Relaxed structures from a DFT study of interstitial Ga in InGaZnO4 (P2/m)

They can include metastable forms and reference structures, such as a clean host or a free molecule. Learned potentials proposed many of the starting structures, and made any amorphous part.

A periodic cell (Ga25In24O96Zn24, charge +2, net moment 1 μB), relaxed in HSE06:
169
Lattice="-6.6269 -7.6318 8.5523 -6.6422 7.5823 -8.6074 -3.3892 -9.5682 -8.6349" pbc="T T T"
O -9.959 -1.941 -14.953
Ga -8.368 -2.932 -14.75
O -13.351 -5.796 -12.827
O -6.705 -5.781 -12.796
O -8.367 -2.928 -12.808
O -10.014 -0.068 -12.808
O -10.003 -5.788 -12.696
O -11.654 -2.912 -12.71
O -8.255 2.784 -12.646
In -11.684 -4.83 -11.735
In -8.361 -4.828 -11.696
In -10.014 -1.968 -11.698
In -6.713 -1.97 -11.691
In -8.357 0.875 -11.685
O -11.713 -6.752 -10.73
O -6.707 -3.869 -10.696
O -8.335 -1.013 -10.677
O -8.367 -6.728 -10.584
O -10.015 -3.873 -10.598
O -6.678 1.844 -10.4
Zn -11.682 -6.739 -8.798
Ga -8.33 -6.714 -8.663
Zn -5.039 -6.713 -8.69
Ga -9.981 -3.852 -8.677
Zn -6.685 -3.886 -8.712
Zn -8.342 -1.014 -8.685
Ga -6.715 -9.59 -8.633
O -6.746 -7.715 -8.474
O -8.393 -4.842 -8.483
O -10.056 -1.979 -8.47
O -13.39 -7.734 -8.425
Ga -5.037 -1.142 -8.404
Ga -6.796 1.911 -8.408
O -9.966 -7.644 -8.345
O -11.604 -4.8 -8.346
O -4.985 -4.773 -8.286
O -6.733 3.77 -8.343
O -6.674 -1.974 -8.232
O -8.331 0.906 -8.235
O -8.323 -6.715 -6.552
O -13.375 -9.697 -6.538
O -6.75 -9.589 -6.475
O -15.079 -6.739 -6.535
O -9.976 -3.846 -6.548
O -11.683 -1.045 -6.47
O -9.939 -9.6 -6.447
Ga -9.859 -7.731 -6.363
Ga -11.625 -4.668 -6.365
O -3.403 -3.887 -6.406
O -13.289 -3.811 -6.443
O -5.063 -1.008 -6.423
O -6.689 1.82 -6.428
O -8.362 4.702 -6.421
Zn -13.457 -7.773 -6.315
O -11.558 -6.67 -6.337
O -4.973 -6.676 -6.347
O -6.615 -3.838 -6.282
O -8.267 -0.973 -6.303
O -9.915 1.891 -6.302
O -4.932 4.763 -6.305
Ga -8.322 -10.548 -6.171
Zn -11.658 -10.55 -6.102
Zn -5.041 -10.508 -6.086
Zn -6.664 -7.667 -6.062
Ga -3.377 -7.649 -6.144
Zn -8.326 -4.809 -6.061
Ga -5.002 -4.802 -6.117
Ga -6.682 -1.965 -6.085
Zn -9.981 -1.937 -6.052
Ga -8.329 0.897 -6.098
Zn -3.321 -1.961 -6.01
Zn -6.655 3.807 -6.024
Zn -4.981 0.923 -5.943
O -9.826 -7.747 -4.386
O -11.624 -4.631 -4.384
O -13.449 -7.766 -4.293
In -11.647 -6.72 -4.255
O -8.35 -10.532 -4.23
O -5.008 -4.808 -4.174
O -13.297 -1.97 -4.225
O -6.655 -1.949 -4.165
O -8.296 0.91 -4.181
O -9.994 -13.371 -4.108
O -11.637 -10.462 -4.106
O -6.661 -7.645 -4.083
O -8.361 -4.828 -4.059
O -9.953 -1.935 -4.069
O -11.609 0.909 -4.09
O -3.32 -1.932 -4.044
O -4.954 0.928 -4.02
In -11.662 -12.437 -3.127
In -8.351 -12.432 -3.104
In -9.984 -9.582 -3.11
In -6.683 -9.564 -3.107
In -8.319 -6.722 -3.066
In -5.015 -6.704 -3.075
In -13.291 -3.857 -3.099
In -6.662 -3.859 -3.07
In -9.98 -3.843 -3.068
In -3.338 -3.845 -3.05
In -11.633 -1.004 -3.094
In -8.309 -0.993 -3.06
In -1.674 -0.97 -3.053
In -9.966 1.863 -3.109
In -6.64 1.873 -3.057
In -4.984 -0.996 -3.02
In -3.311 1.887 -3.011
O -11.686 -14.348 -2.124
O -6.706 -11.475 -2.11
O -8.39 -8.621 -2.093
O -3.355 -5.762 -2.068
O -11.659 -2.957 -2.088
O -5.017 -2.92 -2.056
O -6.666 -0.041 -2.064
O -8.346 -14.344 -1.998
O -10.01 -11.465 -1.992
O -5.02 -8.599 -1.978
O -10.027 -5.789 -1.957
O -6.674 -5.755 -1.954
O -8.314 -2.914 -1.96
O -9.965 -0.034 -1.968
O -1.669 -2.884 -1.929
O -3.313 -0.03 -1.938
O -11.662 -8.638 -1.847
Ga -11.656 -6.737 -1.774
Ga -8.39 -14.337 -0.077
Ga -10.006 -11.514 -0.05
Zn -6.708 -11.44 -0.142
Zn -8.327 -8.624 -0.103
Zn -3.362 -5.735 -0.085
Zn -11.638 -2.898 -0.099
Zn -4.984 -2.896 -0.072
Zn -6.622 -0.064 -0.096
Ga -5.023 -8.601 -0.038
Ga -6.651 -5.753 -0.007
Ga -8.3 -2.888 -0.016
Ga -1.705 -2.857 0.015
Ga -9.973 -0.08 -0.047
O -8.4 -12.462 0.124
O -11.719 -6.773 0.1
Zn -9.842 -5.678 0.084
O -9.97 -15.274 0.232
O -10.018 -9.644 0.215
O -5.055 -6.726 0.188
O -6.71 -3.877 0.192
O -8.35 -1.022 0.156
O -1.721 -0.99 0.219
O -6.62 -9.512 0.261
O -8.228 -6.703 0.304
O -9.915 -3.766 0.308
O -3.277 -3.813 0.316
O -11.584 -0.972 0.258
O -4.91 -0.959 0.284
O -6.688 -5.762 2.156
O -9.91 -5.717 2.21
O -8.328 -2.908 2.167
O -8.261 -8.567 2.256
O -4.913 -2.848 2.257
Ga -6.649 -9.521 2.442
Zn -8.325 -12.412 2.516
Ga -8.27 -6.694 2.476
Zn -4.986 -6.689 2.534
Ga -9.935 -3.805 2.472
Zn -6.625 -3.831 2.545
Ga -3.308 -3.814 2.477
O -8.31 -6.686 4.392
In -6.633 -5.729 5.516
O -6.662 -7.656 6.499
Zn -6.64 -7.634 8.481

A periodic cell (Ga25In24O96Zn24, charge +1), relaxed in HSE06:
169
Lattice="-6.6269 -7.6318 8.5523 -6.6422 7.5823 -8.6074 -3.3892 -9.5682 -8.6349" pbc="T T T"
O -9.917 -1.969 -14.984
Ga -8.359 -2.93 -14.559
O -13.336 -5.78 -12.819
O -6.735 -5.772 -12.791
O -9.996 -0.093 -12.807
O -9.981 -5.766 -12.677
O -11.631 -2.919 -12.701
O -8.353 -2.935 -12.712
O -8.316 2.804 -12.644
In -11.678 -4.84 -11.7
In -10.012 -1.971 -11.665
In -8.338 0.894 -11.665
In -8.358 -4.856 -11.595
In -6.672 -1.95 -11.591
O -11.705 -6.766 -10.723
O -6.704 -3.887 -10.655
O -8.381 -1.019 -10.656
O -8.364 -6.768 -10.555
O -10.024 -3.864 -10.555
Zn -11.664 -6.752 -8.747
Zn -5.059 -6.707 -8.708
Zn -6.684 -3.872 -8.666
Zn -8.306 -0.995 -8.685
Ga -6.743 -9.589 -8.624
Ga -8.371 -6.748 -8.609
Ga -10.024 -3.924 -8.629
Ga -5.023 -1.003 -8.594
Ga -6.674 1.839 -8.615
Ga -13.263 -9.559 -8.517
Zn -3.515 -9.503 -8.507
O -8.397 -4.868 -8.475
O -13.38 -7.69 -8.363
O -6.753 -7.714 -8.404
O -11.625 -4.834 -8.361
O -10.088 -1.992 -8.393
O -9.976 -7.666 -8.315
O -4.981 -4.791 -8.278
O -6.615 -1.935 -8.333
O -8.271 0.939 -8.321
O -6.751 3.704 -8.348
O -13.443 -9.662 -6.515
O -15.023 -6.757 -6.462
O -8.392 -6.742 -6.476
O -10.028 -3.97 -6.538
O -13.265 -3.904 -6.464
O -5.045 -1.019 -6.451
O -6.756 -9.599 -6.433
O -3.401 -3.862 -6.435
O -6.623 -3.816 -6.351
O -8.207 -0.942 -6.412
O -6.684 1.836 -6.413
O -9.861 1.921 -6.395
O -8.347 4.69 -6.418
O -4.922 4.812 -6.351
O -9.954 -9.545 -6.339
O -11.597 -6.709 -6.328
O -4.975 -6.669 -6.292
Zn -9.841 -2.043 -6.278
O -11.721 -1.062 -6.306
Ga -8.352 -10.527 -6.16
Ga -9.984 -7.67 -6.152
Ga -11.646 -4.839 -6.179
Zn -11.656 -10.549 -6.078
Zn -5.062 -10.531 -6.065
Zn -13.324 -7.674 -6.081
Zn -6.691 -7.661 -6.079
Ga -3.353 -7.62 -6.127
Ga -5.002 -4.785 -6.143
Ga -6.628 -1.941 -6.121
Ga -8.28 0.927 -6.148
Zn -8.318 -4.826 -6.033
Zn -3.36 -1.937 -6.019
Zn -4.99 0.911 -6.04
Zn -6.659 3.761 -6.014
O -9.719 -2.095 -4.283
O -8.364 -10.544 -4.219
O -9.989 -7.67 -4.212
O -11.653 -4.773 -4.233
O -5.01 -4.773 -4.2
O -6.635 -1.94 -4.193
In -11.607 -0.993 -4.242
O -8.336 0.891 -4.206
O -10.005 -13.37 -4.093
O -11.669 -10.509 -4.106
O -13.297 -7.695 -4.105
O -6.665 -7.649 -4.094
O -8.283 -4.813 -4.065
O -4.965 0.932 -4.054
O -3.321 -1.909 -4.044
In -11.675 -12.442 -3.125
In -8.358 -12.442 -3.087
In -10.003 -9.58 -3.105
In -6.7 -9.577 -3.146
In -11.645 -6.714 -3.13
In -8.328 -6.718 -3.072
In -5.017 -6.681 -3.143
In -13.293 -3.86 -3.084
In -9.973 -3.851 -3.084
In -6.662 -3.836 -3.065
In -3.342 -3.826 -3.058
In -8.312 -1.002 -3.087
In -4.99 -0.982 -3.054
In -9.968 1.862 -3.092
In -6.644 1.861 -3.071
In -3.319 1.872 -3.058
In -1.666 -0.972 -3.025
O -11.707 -14.368 -2.131
O -6.707 -11.471 -2.103
O -8.344 -8.645 -2.103
O -10.014 -5.769 -2.109
O -3.389 -5.764 -2.078
O -5.017 -2.899 -2.062
O -6.673 -0.051 -2.071
O -8.348 -14.367 -1.96
O -10.015 -11.485 -1.993
O -11.636 -8.606 -1.986
O -5.025 -8.594 -2.01
O -13.29 -5.777 -1.998
O -6.641 -5.756 -1.963
O -11.64 -3.009 -1.938
O -8.333 -2.877 -1.936
O -1.657 -2.862 -1.909
Ga -11.626 -1.006 -1.867
O -3.325 -0.021 -1.923
O -9.856 0.018 -1.836
Ga -10.02 -11.49 -0.054
Zn -6.684 -11.502 -0.13
Zn -8.359 -8.607 -0.131
Ga -5.024 -8.603 -0.145
Zn -9.988 -5.769 -0.133
Zn -3.321 -5.716 -0.109
Zn -4.995 -2.874 -0.079
Zn -6.628 -0.023 -0.093
Ga -8.36 -14.326 -0.021
Ga -6.705 -5.741 -0.041
Ga -8.305 -2.899 0.005
Ga -1.699 -2.885 0.029
O -11.545 -0.957 0
O -8.413 -12.456 0.134
O -10.053 -9.619 0.133
Zn -11.625 -3.047 0.074
O -11.693 -6.75 0.166
O -5.065 -6.755 0.221
O -8.292 -6.675 0.228
O -6.703 -3.862 0.164
O -9.976 -15.213 0.32
O -6.59 -9.516 0.285
O -3.298 -3.791 0.299
O -8.313 -1.026 0.274
O -1.767 -1.011 0.273
O -4.941 -0.941 0.326
O -9.874 -3.856 0.351
O -8.313 -8.557 2.142
O -6.756 -5.732 2.072
O -8.329 -2.912 2.188
Ga -6.762 -9.614 2.285
Zn -4.989 -6.521 2.329
O -9.909 -5.726 2.278
O -4.919 -2.842 2.27
Ga -8.311 -6.694 2.437
Zn -8.341 -12.416 2.541
Ga -9.915 -3.846 2.47
Ga -3.305 -3.796 2.49
Zn -6.629 -3.823 2.568
O -6.871 -9.676 4.233
O -4.979 -6.392 4.328
O -8.265 -6.725 4.385
In -6.628 -5.733 5.531
O -6.73 -7.599 6.672
